Relaxed structures: Fm-3m Pt(111) on C2/c Ta6S(001)

16 cells of Pt(111) on 3 of Ta6S(001), with [21-3] along [110]; the film is strained by +2.7% and +1.4% in the plane and −2.4% along its normal. The learned potential PET-MAD placed the film on the substrate, for up to three pairs of terminations. DFT then relaxed up to 6 Å on each side of the interface, with the rest of the substrate held and the rest of the film rigid, and the same atoms of each slab alone.

The interface (Pt96S12Ta72), relaxed in r2SCAN+rVV10:
180
Lattice="-2.6282 7.0803 0 -13.1409 -7.0803 0 0 0 38.4" pbc="T T F"
Ta -11.159 0.224 6.73
Ta -5.902 0.224 6.73
Ta -0.646 0.224 6.73
S -10.245 -1.965 6.968
S -4.989 -1.965 6.968
S -2.361 5.116 6.968
Ta -10.862 -5.499 7.543
Ta -8.234 1.582 7.543
Ta -2.978 1.582 7.543
S -13.522 -4.89 7.976
S -10.894 2.19 7.976
S -5.637 2.19 7.976
Ta -12.35 -1.619 8.382
Ta -7.093 -1.619 8.382
Ta -4.465 5.462 8.382
Ta -14.925 -0.201 8.932
Ta -9.669 -0.201 8.932
Ta -4.413 -0.201 8.932
Ta -9.75 -3.245 9.017
Ta -7.122 3.836 9.017
Ta -1.866 3.836 9.017
Ta -12.295 0.844 9.945
Ta -7.038 0.844 9.945
Ta -1.782 0.844 9.945
Ta -12.216 -4.213 10.018
Ta -9.588 2.867 10.018
Ta -4.331 2.867 10.018
Ta -13.632 -1.734 10.942
Ta -8.376 -1.734 10.942
Ta -5.748 5.347 10.942
Ta -11.004 -1.662 10.972
Ta -5.747 -1.662 10.972
Ta -3.119 5.418 10.972
Ta -12.193 -6.252 11.81
Ta -9.564 0.828 11.81
Ta -4.308 0.828 11.81
Ta -9.737 -4.182 11.921
Ta -7.109 2.899 11.921
Ta -1.853 2.899 11.921
Ta -12.367 -0.107 12.848
Ta -7.11 -0.106 12.848
Ta -1.854 -0.106 12.848
Ta -12.283 -3.244 12.964
Ta -7.027 -3.244 12.964
Ta -4.399 3.836 12.964
S -13.613 -5.296 13.648
Ta -14.939 -1.524 13.599
Ta -9.682 -1.524 13.599
Ta -4.426 -1.524 13.599
S -10.964 1.775 13.643
S -5.697 1.762 13.646
S -12.485 -1.682 14.743
S -4.666 5.407 14.745
Ta -11.342 -5.383 14.797
S -7.341 -1.652 14.752
Ta -8.67 1.656 14.817
Ta -3.442 1.698 14.882
Ta -13.965 -3.657 15.47
Ta -8.713 -3.681 15.453
Ta -6.059 3.367 15.467
Ta -11.223 0.272 15.569
Ta -6.025 0.268 15.588
Ta -0.819 0.313 15.58
Ta -14.066 -0.685 16.314
Ta -5.971 -2.84 16.431
Ta -3.557 -0.727 16.402
Ta -8.744 -0.722 16.505
Ta -3.371 4.312 16.545
Ta -11.224 -2.694 16.606
Ta -10.01 -5.212 17.401
Ta -12.63 -5.151 17.492
Ta -7.327 1.801 17.53
Ta -9.96 1.889 17.484
Ta -2.128 1.85 17.624
Ta -4.728 1.854 17.635
Ta -6.062 4.372 18.325
Ta -8.704 -2.702 18.41
Ta -13.861 -2.563 18.359
Ta -6.143 -0.901 18.355
Ta -3.519 6.357 18.363
Ta -11.185 -0.619 18.487
Pt -13.884 0.034 18.834
Pt -3.622 -0.121 18.968
Pt -8.582 0.17 19.181
Ta -3.326 3.703 19.564
Ta -11.327 -3.661 19.71
Pt -11.384 2.115 19.865
Ta -8.703 2.997 19.928
Pt -13.394 -5.883 20.007
Pt -5.892 0.477 20.49
Pt -5.843 2.943 20.485
Pt -4.778 -1.952 20.642
Pt -7.375 -1.93 20.591
Pt -9.928 -1.657 20.657
Pt -12.514 -1.281 20.68
Pt -2.742 1.564 20.703
Pt -4.785 5.529 20.691
Pt -2.152 5.795 20.683
Pt -13.864 -3.528 20.824
Pt -10.983 -5.823 21.191
Pt -9.448 1.124 21.526
Pt -9.158 -3.437 22.659
Pt -6.364 -3.38 22.658
Pt -7.133 1.613 22.729
Pt -12.023 -4.08 22.837
Pt -11.665 1.092 22.814
Pt -4.415 2.042 22.781
Pt -12.972 -6.762 22.856
Pt -8.285 -0.916 22.893
Pt -5.455 -0.596 22.919
Pt -2.668 -0.173 22.925
Pt -6.19 4.268 22.904
Pt -3.413 4.661 22.881
Pt -13.855 -1.883 22.99
Pt -11.115 -1.49 22.997
Pt -1.681 2.391 23.019
Pt -10.33 2.731 24.922
Pt -10.43 -4.777 24.962
Pt -7.582 3.191 25.041
Pt -13.24 -5.221 25.111
Pt -12.307 -2.584 25.128
Pt -9.487 -2.118 25.1
Pt -6.751 -1.704 25.061
Pt -3.958 -1.253 25.108
Pt -14.052 -0.274 25.078
Pt -8.55 0.608 25.055
Pt -5.771 1.014 25.083
Pt -2.998 1.41 25.131
Pt -4.735 3.642 25.094
Pt -1.952 4.088 25.137
Pt -3.738 6.315 25.098
Pt -11.291 0.101 25.154
Pt -11.773 -5.811 27.281
Pt -13.579 -3.599 27.281
Pt -10.787 -3.156 27.281
Pt -7.994 -2.714 27.281
Pt -5.202 -2.271 27.281
Pt -12.594 -0.944 27.281
Pt -9.801 -0.501 27.281
Pt -7.009 -0.058 27.281
Pt -4.216 0.384 27.281
Pt -1.424 0.826 27.281
Pt -11.608 1.712 27.281
Pt -8.816 2.154 27.281
Pt -6.023 2.597 27.281
Pt -3.231 3.039 27.281
Pt -5.038 5.252 27.281
Pt -2.245 5.694 27.281
Pt -13.036 -6.847 29.473
Pt -12.05 -4.192 29.473
Pt -9.258 -3.75 29.473
Pt -6.466 -3.307 29.473
Pt -13.857 -1.98 29.473
Pt -11.065 -1.537 29.473
Pt -8.272 -1.095 29.473
Pt -5.48 -0.652 29.473
Pt -2.688 -0.21 29.473
Pt -12.872 0.675 29.473
Pt -10.079 1.118 29.473
Pt -7.287 1.56 29.473
Pt -4.495 2.003 29.473
Pt -1.702 2.445 29.473
Pt -6.301 4.215 29.473
Pt -3.509 4.658 29.473
Pt -13.313 -5.226 31.703
Pt -10.521 -4.783 31.703
Pt -12.328 -2.571 31.703
Pt -9.535 -2.128 31.703
Pt -6.743 -1.686 31.703
Pt -3.951 -1.243 31.703
Pt -14.135 -0.358 31.703
Pt -11.342 0.084 31.703
Pt -8.55 0.527 31.703
Pt -5.757 0.969 31.703
Pt -2.965 1.412 31.703
Pt -10.357 2.739 31.703
Pt -7.564 3.182 31.703
Pt -4.772 3.624 31.703
Pt -1.979 4.067 31.703
Pt -3.786 6.279 31.703

The strained slab of Fm-3m Pt(111) alone (Pt96), relaxed in r2SCAN+rVV10:
96
Lattice="-2.6282 7.0803 0 -13.1409 -7.0803 0 0 0 25.6" pbc="T T F"
Pt -11.857 -5.813 7.316
Pt -13.663 -3.601 7.316
Pt -10.87 -3.158 7.316
Pt -8.081 -2.716 7.316
Pt -5.288 -2.273 7.317
Pt -12.679 -0.946 7.316
Pt -9.887 -0.503 7.316
Pt -7.093 -0.061 7.316
Pt -4.301 0.382 7.316
Pt -1.509 0.825 7.316
Pt -11.692 1.709 7.316
Pt -8.9 2.151 7.316
Pt -6.109 2.595 7.316
Pt -3.316 3.037 7.316
Pt -5.121 5.25 7.316
Pt -2.329 5.691 7.316
Pt -13.123 -6.855 9.541
Pt -12.136 -4.2 9.541
Pt -9.344 -3.759 9.541
Pt -6.552 -3.315 9.54
Pt -13.944 -1.987 9.541
Pt -11.151 -1.546 9.541
Pt -8.359 -1.102 9.541
Pt -5.566 -0.66 9.541
Pt -2.774 -0.217 9.541
Pt -12.958 0.667 9.54
Pt -10.166 1.11 9.541
Pt -7.373 1.553 9.541
Pt -4.581 1.996 9.541
Pt -1.788 2.438 9.541
Pt -6.388 4.208 9.54
Pt -3.595 4.651 9.541
Pt -13.404 -5.239 11.719
Pt -10.612 -4.797 11.719
Pt -12.419 -2.584 11.719
Pt -9.626 -2.142 11.719
Pt -6.834 -1.699 11.719
Pt -4.041 -1.256 11.718
Pt -14.226 -0.371 11.719
Pt -11.433 0.071 11.719
Pt -8.641 0.514 11.719
Pt -5.848 0.956 11.718
Pt -3.056 1.399 11.718
Pt -10.447 2.726 11.719
Pt -7.655 3.169 11.719
Pt -4.863 3.612 11.719
Pt -2.071 4.054 11.718
Pt -3.877 6.267 11.719
Pt -11.891 -5.833 13.897
Pt -13.697 -3.621 13.897
Pt -10.905 -3.178 13.897
Pt -8.113 -2.736 13.897
Pt -5.32 -2.293 13.897
Pt -12.712 -0.966 13.897
Pt -9.919 -0.523 13.897
Pt -7.127 -0.08 13.897
Pt -4.335 0.362 13.897
Pt -1.542 0.804 13.897
Pt -11.726 1.689 13.897
Pt -8.934 2.132 13.897
Pt -6.141 2.575 13.897
Pt -3.349 3.017 13.897
Pt -5.156 5.23 13.897
Pt -2.364 5.672 13.897
Pt -13.154 -6.87 16.089
Pt -12.169 -4.214 16.089
Pt -9.376 -3.772 16.089
Pt -6.584 -3.329 16.089
Pt -13.975 -2.002 16.089
Pt -11.183 -1.559 16.089
Pt -8.391 -1.117 16.089
Pt -5.598 -0.674 16.089
Pt -2.806 -0.232 16.089
Pt -12.99 0.653 16.089
Pt -10.197 1.096 16.089
Pt -7.405 1.538 16.089
Pt -4.613 1.981 16.089
Pt -1.82 2.423 16.089
Pt -6.419 4.193 16.089
Pt -3.627 4.636 16.089
Pt -13.432 -5.248 18.32
Pt -10.639 -4.806 18.32
Pt -12.446 -2.593 18.32
Pt -9.654 -2.15 18.32
Pt -6.861 -1.708 18.32
Pt -4.069 -1.265 18.32
Pt -14.253 -0.38 18.32
Pt -11.46 0.062 18.32
Pt -8.668 0.505 18.32
Pt -5.876 0.947 18.32
Pt -3.083 1.39 18.32
Pt -10.475 2.717 18.32
Pt -7.683 3.16 18.32
Pt -4.89 3.602 18.32
Pt -2.098 4.045 18.32
Pt -3.905 6.258 18.32
